Relaxed crystal structures

Sc2GeS4 (Pnma), relaxed in HSE06:
{"group": "Pnma", "cell": {"a": 11.788, "b": 3.711, "c": 13.409}, "sites": [["Sc", "4c", 0.0772, 0.25, 0.1179], ["Sc", "4c", 0.0827, 0.25, 0.5865], ["Ge", "4c", 0.3003, 0.25, 0.3251], ["S", "4c", 0.0827, 0.25, 0.9245], ["S", "4c", 0.2888, 0.25, 0.667], ["S", "4c", 0.3774, 0.25, 0.9665], ["S", "4c", 0.4624, 0.25, 0.2198]]}

PbPr2Se4 (I-42d), relaxed in HSE06:
{"group": "I-42d", "cell": {"a": 9.061, "c": 9.051}, "sites": [["Pb", "4a", 0, 0, 0], ["Pr", "8d", 0.3672, 0.25, 0.125], ["Se", "16e", 0.0747, 0.1741, 0.3073]]}

PbLu2Se4 (Pnma), relaxed in HSE06:
{"group": "Pnma", "cell": {"a": 12.697, "b": 4.058, "c": 14.654}, "sites": [["Pb", "4c", 0.26, 0.25, 0.1739], ["Lu", "4c", 0.0593, 0.25, 0.3849], ["Lu", "4c", 0.087, 0.25, 0.9089], ["Se", "4c", 0.0899, 0.25, 0.5733], ["Se", "4c", 0.2969, 0.25, 0.834], ["Se", "4c", 0.3755, 0.25, 0.5364], ["Se", "4c", 0.458, 0.25, 0.2834]]}

PbLu2Se4 (Pnma), relaxed in r2SCAN:
{"group": "Pnma", "cell": {"a": 12.667, "b": 4.043, "c": 14.629}, "sites": [["Pb", "4c", 0.2575, 0.25, 0.1739], ["Lu", "4c", 0.0578, 0.25, 0.385], ["Lu", "4c", 0.0871, 0.25, 0.9086], ["Se", "4c", 0.0908, 0.25, 0.5727], ["Se", "4c", 0.2977, 0.25, 0.8359], ["Se", "4c", 0.3759, 0.25, 0.5362], ["Se", "4c", 0.4586, 0.25, 0.2838]]}

Sc2GeTe4 (C2/m), relaxed in HSE06:
{"group": "C2/m", "cell": {"a": 15.502, "b": 4.155, "c": 7.228, "beta": 115.98}, "sites": [["Sc", "4i", 0.2602, 0, 0.2794], ["Ge", "2a", 0, 0, 0], ["Te", "4i", 0.1224, 0, 0.455], ["Te", "4i", 0.3633, 0, 0.0196]]}

Tb2SnSe4 (P2/m), relaxed in HSE06:
{"group": "P2/m", "cell": {"a": 7.089, "b": 4.145, "c": 7.326, "beta": 107.46}, "sites": [["Tb", "1a", 0, 0, 0], ["Tb", "1e", 0.5, 0.5, 0], ["Sn", "1f", 0, 0.5, 0.5], ["Se", "2m", 0.2601, 0, 0.7627], ["Se", "2n", 0.2379, 0.5, 0.2268]]}

Sc2SnTe4 (C2/m), relaxed in HSE06:
{"group": "C2/m", "cell": {"a": 16.223, "b": 4.222, "c": 7.249, "beta": 114.34}, "sites": [["Sc", "4i", 0.2589, 0, 0.2785], ["Sn", "2a", 0, 0, 0], ["Te", "4i", 0.1309, 0, 0.4681], ["Te", "4i", 0.3549, 0, 0.011]]}

PbDy2Te4 (P2/m), relaxed in HSE06:
{"group": "P2/m", "cell": {"a": 7.539, "b": 4.405, "c": 7.912, "beta": 107.46}, "sites": [["Pb", "1a", 0, 0, 0], ["Dy", "1f", 0, 0.5, 0.5], ["Dy", "1g", 0.5, 0, 0.5], ["Te", "2m", 0.2429, 0, 0.7296], ["Te", "2n", 0.2622, 0.5, 0.2619]]}

PbLa2Te4 (I-42d), relaxed in HSE06:
{"group": "I-42d", "cell": {"a": 9.709, "c": 9.736}, "sites": [["Pb", "4a", 0, 0, 0], ["La", "8d", 0.3686, 0.25, 0.125], ["Te", "16e", 0.0751, 0.1747, 0.3037]]}

PbSc2Se4 (Pnma), relaxed in HSE06:
{"group": "Pnma", "cell": {"a": 12.335, "b": 3.926, "c": 14.271}, "sites": [["Pb", "4c", 0.2501, 0.25, 0.1772], ["Sc", "4c", 0.0553, 0.25, 0.3873], ["Sc", "4c", 0.0835, 0.25, 0.9079], ["Se", "4c", 0.0894, 0.25, 0.5723], ["Se", "4c", 0.2976, 0.25, 0.8425], ["Se", "4c", 0.3776, 0.25, 0.533], ["Se", "4c", 0.4628, 0.25, 0.2845]]}

PbSc2S4 (Pnma), relaxed in HSE06:
{"group": "Pnma", "cell": {"a": 11.719, "b": 3.768, "c": 13.689}, "sites": [["Pb", "4c", 0.2434, 0.25, 0.1707], ["Sc", "4c", 0.0577, 0.25, 0.3886], ["Sc", "4c", 0.0826, 0.25, 0.9037], ["S", "4c", 0.0868, 0.25, 0.5728], ["S", "4c", 0.2972, 0.25, 0.8416], ["S", "4c", 0.3788, 0.25, 0.529], ["S", "4c", 0.4667, 0.25, 0.284]]}

PbTm2S4 (Pnma), relaxed in HSE06:
{"group": "Pnma", "cell": {"a": 11.94, "b": 3.923, "c": 14.24}, "sites": [["Pb", "4c", 0.2247, 0.25, 0.1639], ["Tm", "4c", 0.0605, 0.25, 0.391], ["Tm", "4c", 0.0828, 0.25, 0.8994], ["S", "4c", 0.0874, 0.25, 0.5766], ["S", "4c", 0.2941, 0.25, 0.831], ["S", "4c", 0.3739, 0.25, 0.5268], ["S", "4c", 0.4826, 0.25, 0.2875]]}
